Relaxed surfaces of MoNZr2C (P4/nmm)

Miller indices refer to the conventional cell with roughly a = 3.3 Å, c = 12.4 Å. A slab's termination, or an adsorbate's site, needn't be the most stable one. Unless it was free, the lattice is the bulk crystal's, which may come from another functional.

A (001) slab (2 C, 2 Mo, 2 N and 4 Zr atoms), relaxed in r2SCAN:
10
Lattice="3.2756 0 0 0 3.2756 0 0 0 25.0636" pbc="T T F"
C 2.457 2.457 7.531
Zr 0.819 0.819 7.588
N 0.819 0.819 9.725
Zr 2.457 2.457 9.871
Mo 0.819 0.819 11.888
Mo 2.457 2.457 13.176
Zr 0.819 0.819 15.192
N 2.457 2.457 15.338
C 0.819 0.819 17.532
Zr 2.457 2.457 17.475

A (110) slab (10 C, 10 Mo, 10 N and 20 Zr atoms), relaxed in r2SCAN:
50
Lattice="4.6324 0 0 0 12.4189 0 0 0 24.2648" pbc="T T F"
N 0 2.747 7.504
Zr 0 5.027 7.547
C 2.316 5 7.459
C 0 7.418 7.459
Zr 2.316 7.391 7.547
N 2.316 9.672 7.504
Zr 2.316 2.76 7.599
Zr 0 9.659 7.599
Mo 0 0.651 7.696
Mo 2.316 11.767 7.696
Mo 2.316 0.64 9.838
N 2.316 2.798 9.79
C 0 5.026 9.766
Zr 2.316 5.06 9.824
Zr 0 7.359 9.824
C 2.316 7.393 9.766
N 0 9.621 9.79
Mo 0 11.779 9.838
Zr 0 2.685 9.863
Zr 2.316 9.734 9.863
Mo 0 0.654 12.132
Zr 2.316 2.706 12.132
N 0 2.797 12.132
Zr 0 5.031 12.132
C 2.316 5.009 12.132
C 0 7.409 12.132
Zr 2.316 7.388 12.132
N 2.316 9.622 12.132
Zr 0 9.713 12.132
Mo 2.316 11.765 12.132
Mo 2.316 0.64 14.427
Zr 0 2.685 14.402
Zr 2.316 5.06 14.441
Zr 0 7.359 14.441
Zr 2.316 9.734 14.402
Mo 0 11.779 14.427
N 2.316 2.798 14.475
C 0 5.026 14.499
C 2.316 7.393 14.499
N 0 9.621 14.475
Mo 0 0.651 16.569
Mo 2.316 11.767 16.569
Zr 2.316 2.76 16.666
Zr 0 5.027 16.718
Zr 2.316 7.391 16.718
Zr 0 9.659 16.666
N 0 2.747 16.761
C 2.316 5 16.806
C 0 7.418 16.806
N 2.316 9.672 16.761

A (111) slab (10 C, 10 Mo, 10 N and 20 Zr atoms), relaxed in r2SCAN with the first 18 atoms held:
50
Lattice="4.6324 0 0 2.3162 12.633 0 0 0 26.0085" pbc="T T F"
Zr 4.632 5.776 11.248
C 2.316 5.799 11.252
N 4.632 7.994 11.661
Zr 2.316 8.082 11.678
Mo 4.632 10.099 12.054
Mo 2.316 11.346 12.286
Zr 2.316 0.729 12.663
N 4.632 0.817 12.679
C 2.316 3.012 13.088
Zr 4.632 3.036 13.093
Zr 2.316 5.351 13.525
C 4.632 5.374 13.529
N 2.316 7.57 13.938
Zr 4.632 7.657 13.955
Mo 2.316 9.674 14.331
Mo 4.632 10.921 14.563
Zr 4.632 0.305 14.939
N 2.316 0.392 14.956
Mo 4.632 11.154 7.656
Mo 2.316 12.273 8.044
N 4.633 1.686 8.118
Zr 2.316 1.666 8.228
C 2.316 3.867 8.505
Zr 4.632 3.907 8.592
C 4.632 6.219 8.931
Zr 2.316 6.204 9.03
N 2.316 8.37 9.428
Zr 4.633 8.442 9.462
Mo 2.316 10.449 9.792
Mo 4.633 11.774 9.989
Zr 4.632 1.144 10.438
N 2.316 1.275 10.383
Zr 2.316 3.495 10.841
C 4.632 3.471 10.771
Zr 2.316 2.624 15.357
C 4.632 2.584 15.418
Zr 4.632 4.902 15.769
C 2.316 4.925 15.851
Zr 2.316 7.241 16.303
N 4.632 7.151 16.31
Mo 4.632 9.341 16.472
Mo 2.316 10.58 16.694
Zr 4.632 12.585 17.139
N 2.317 12.589 17.256
Zr 4.632 2.163 17.592
C 2.317 2.136 17.681
Zr 2.316 4.465 18.012
C 4.633 4.538 18.126
N 2.32 6.629 18.384
Zr 4.63 6.647 18.393

A (001) slab with H added as an adsorbate (8 C, 1 H, 8 Mo, 8 N and 16 Zr atoms), relaxed in r2SCAN with the first 20 atoms held:
41
Lattice="6.5512 0 0 0 6.5512 0 0 0 25.0636" pbc="T T F"
Zr 0.819 0.819 6.338
Zr 4.094 0.819 6.338
C 2.457 2.457 6.281
C 5.732 2.457 6.281
Zr 0.819 4.094 6.338
Zr 4.094 4.094 6.338
C 2.457 5.732 6.281
C 5.732 5.732 6.281
N 0.819 0.819 8.475
N 4.094 0.819 8.475
N 0.819 4.094 8.475
N 4.094 4.094 8.475
Zr 2.457 2.457 8.621
Zr 5.732 2.457 8.621
Zr 2.457 5.732 8.621
Zr 5.732 5.732 8.621
Mo 0.819 0.819 10.638
Mo 4.094 0.819 10.638
Mo 0.819 4.094 10.638
Mo 4.094 4.094 10.638
Mo 2.453 2.452 11.942
Mo 5.738 2.453 11.939
Mo 2.453 5.737 11.942
Mo 5.738 5.736 11.939
Zr 0.809 0.819 13.937
Zr 4.094 0.819 13.938
Zr 0.825 4.094 13.937
Zr 4.099 4.094 13.917
N 2.458 2.453 14.103
N 5.736 2.457 14.097
N 2.458 5.736 14.103
N 5.736 5.732 14.097
Zr 2.49 2.481 16.217
Zr 5.715 2.485 16.211
Zr 2.49 5.708 16.217
Zr 5.715 5.704 16.211
C 4.109 0.819 16.294
C 0.832 4.094 16.294
C 4.112 4.094 16.303
C 0.85 0.819 16.361
H 0.439 0.819 17.409
